Relaxed surfaces of MoCr2Al8 (C2/m)

Miller indices refer to the conventional cell with roughly a = 9.1 Å, b = 3.6 Å, c = 9.9 Å, beta = 100.8°. A slab's termination, or an adsorbate's site, needn't be the most stable one. Unless it was free, the lattice is the bulk crystal's, which may come from another functional.

A (113) slab (80 Al, 20 Cr and 10 Mo atoms), relaxed in r2SCAN:
110
Lattice="9.7913 0 0 2.233 14.7245 0 0 0 23.677" pbc="T T F"
Al 1.403 0.039 7.164
Al 6.299 0.039 7.164
Al 1.459 5.263 7.173
Al 6.355 5.263 7.173
Al 6.141 13.346 7.236
Al 11.037 13.346 7.236
Al 3.856 1.338 7.317
Al 8.752 1.338 7.317
Al 3.833 3.898 7.276
Al 8.729 3.898 7.276
Al 3.859 6.705 7.279
Al 8.755 6.705 7.279
Cr 1.379 7.953 7.267
Cr 6.275 7.953 7.267
Al 3.831 9.367 7.3
Al 8.726 9.367 7.3
Al 6.19 10.673 7.268
Al 11.085 10.673 7.268
Cr 3.664 12.081 7.404
Cr 8.56 12.081 7.404
Mo 1.335 2.652 7.61
Mo 6.23 2.652 7.61
Cr 4.832 5.293 9.443
Cr 9.728 5.293 9.443
Al 2.328 6.712 9.524
Al 7.223 6.712 9.524
Al 2.199 12.076 9.535
Al 7.094 12.076 9.535
Mo 4.878 0.002 9.645
Mo 9.774 0.002 9.645
Al 2.406 1.339 9.617
Al 7.301 1.339 9.617
Al 2.378 4.025 9.633
Al 7.273 4.025 9.633
Al 4.797 8.002 9.554
Al 9.693 8.002 9.554
Al 4.696 10.714 9.563
Al 9.591 10.714 9.563
Al 4.682 13.434 9.551
Al 9.578 13.434 9.551
Al 4.817 2.684 9.708
Al 9.713 2.684 9.708
Cr 2.3 9.471 9.653
Cr 7.196 9.471 9.653
Al 3.397 5.377 11.77
Al 8.293 5.377 11.77
Cr 5.784 6.804 11.815
Cr 10.68 6.804 11.815
Al 3.284 8.077 11.764
Al 8.179 8.077 11.764
Al 5.715 9.407 11.803
Al 10.611 9.407 11.803
Al 3.261 10.773 11.842
Al 8.157 10.773 11.842
Mo 5.704 12.099 11.838
Mo 10.6 12.099 11.838
Al 3.252 13.425 11.835
Al 8.147 13.425 11.835
Al 3.46 0.066 11.874
Al 8.356 0.066 11.874
Al 0.996 1.397 11.913
Al 5.892 1.397 11.913
Cr 3.391 2.67 11.862
Cr 8.287 2.67 11.862
Al 0.883 4.097 11.907
Al 5.778 4.097 11.907
Cr 1.98 0.003 14.024
Cr 6.876 0.003 14.024
Al 1.902 5.449 14.044
Al 6.798 5.449 14.044
Al 4.358 6.789 13.969
Al 9.254 6.789 13.969
Mo 4.297 9.471 14.032
Mo 9.193 9.471 14.032
Al 4.379 1.471 14.123
Al 9.274 1.471 14.123
Al 1.874 8.135 14.06
Al 6.77 8.135 14.06
Al 1.831 10.765 14.126
Al 6.726 10.765 14.126
Al 4.314 12.123 14.142
Al 9.21 12.123 14.142
Al 6.713 13.484 14.114
Al 11.609 13.484 14.114
Al 1.952 2.762 14.153
Al 6.848 2.762 14.153
Cr 4.344 4.181 14.234
Cr 9.239 4.181 14.234
Mo 2.945 6.822 16.067
Mo 7.841 6.822 16.067
Cr 2.849 12.117 16.273
Cr 7.744 12.117 16.273
Al 0.449 0.107 16.377
Al 5.345 0.107 16.377
Cr 2.901 1.52 16.41
Cr 7.797 1.52 16.41
Al 0.421 2.768 16.398
Al 5.316 2.768 16.398
Al 5.342 5.576 16.401
Al 10.238 5.576 16.401
Al 5.319 8.136 16.36
Al 10.215 8.136 16.36
Al 5.268 10.852 16.441
Al 10.163 10.852 16.441
Al 5.219 13.525 16.409
Al 10.115 13.525 16.409
Al 2.821 4.211 16.504
Al 7.717 4.211 16.504
Al 2.877 9.435 16.513
Al 7.772 9.435 16.513

A (112) slab (64 Al, 16 Cr and 8 Mo atoms), relaxed in r2SCAN:
88
Lattice="9.7913 0 0 0.8086 12.305 0 0 0 25.0576" pbc="T T F"
Cr 4.716 5.229 7.536
Cr 9.612 5.229 7.536
Al 2.173 6.501 7.533
Al 7.068 6.501 7.533
Al 2.394 3.913 7.687
Al 7.289 3.913 7.687
Al 4.902 2.535 7.842
Al 9.798 2.535 7.842
Al 2.405 1.217 8.184
Al 7.301 1.217 8.184
Mo 4.806 0.033 8.712
Mo 9.702 0.033 8.712
Al 3.245 11.011 8.654
Al 8.141 11.011 8.654
Al 0.814 9.695 8.771
Al 5.709 9.695 8.771
Al 3.3 8.319 9.171
Al 8.196 8.319 9.171
Cr 0.816 7.187 9.602
Cr 5.711 7.187 9.602
Al 3.372 5.68 9.796
Al 8.267 5.68 9.796
Al 0.904 4.427 9.91
Al 5.8 4.427 9.91
Cr 3.408 2.989 10.094
Cr 8.304 2.989 10.094
Al 0.961 1.775 10.467
Al 5.856 1.775 10.467
Al 3.399 0.461 10.774
Al 8.294 0.461 10.774
Al 1.806 11.429 10.916
Al 6.702 11.429 10.916
Mo 4.283 10.101 11.165
Mo 9.178 10.101 11.165
Al 1.832 8.835 11.398
Al 6.728 8.835 11.398
Al 4.258 7.497 11.698
Al 9.154 7.497 11.698
Al 1.831 6.192 11.908
Al 6.727 6.192 11.908
Cr 4.361 4.931 12.166
Cr 9.257 4.931 12.166
Al 1.97 3.517 12.367
Al 6.866 3.517 12.367
Al 4.357 2.269 12.691
Al 9.252 2.269 12.691
Cr 1.966 0.855 12.892
Cr 6.862 0.855 12.892
Al 5.305 11.899 13.15
Al 10.2 11.899 13.15
Al 2.877 10.594 13.359
Al 7.773 10.594 13.359
Al 5.304 9.256 13.66
Al 10.199 9.256 13.66
Mo 2.853 7.989 13.893
Mo 7.749 7.989 13.893
Al 5.329 6.662 14.141
Al 10.225 6.662 14.141
Al 2.928 5.324 14.284
Al 7.824 5.324 14.284
Al 0.471 4.011 14.59
Al 5.366 4.011 14.59
Cr 2.919 2.796 14.964
Cr 7.815 2.796 14.964
Al 0.527 1.359 15.147
Al 5.423 1.359 15.147
Al 2.955 0.106 15.262
Al 7.851 0.106 15.262
Cr 1.424 10.904 15.456
Cr 6.32 10.904 15.456
Al 3.835 9.772 15.886
Al 8.731 9.772 15.886
Mo 1.521 5.752 16.346
Mo 6.417 5.752 16.346
Al 1.426 8.396 16.287
Al 6.322 8.396 16.287
Al 3.89 7.08 16.404
Al 8.786 7.08 16.404
Al 3.922 4.569 16.874
Al 8.817 4.569 16.874
Al 1.425 3.251 17.215
Al 6.321 3.251 17.215
Al 3.933 1.873 17.37
Al 8.829 1.873 17.37
Cr 1.611 0.557 17.522
Cr 6.506 0.557 17.522
Al 4.963 11.59 17.524
Al 9.859 11.59 17.524
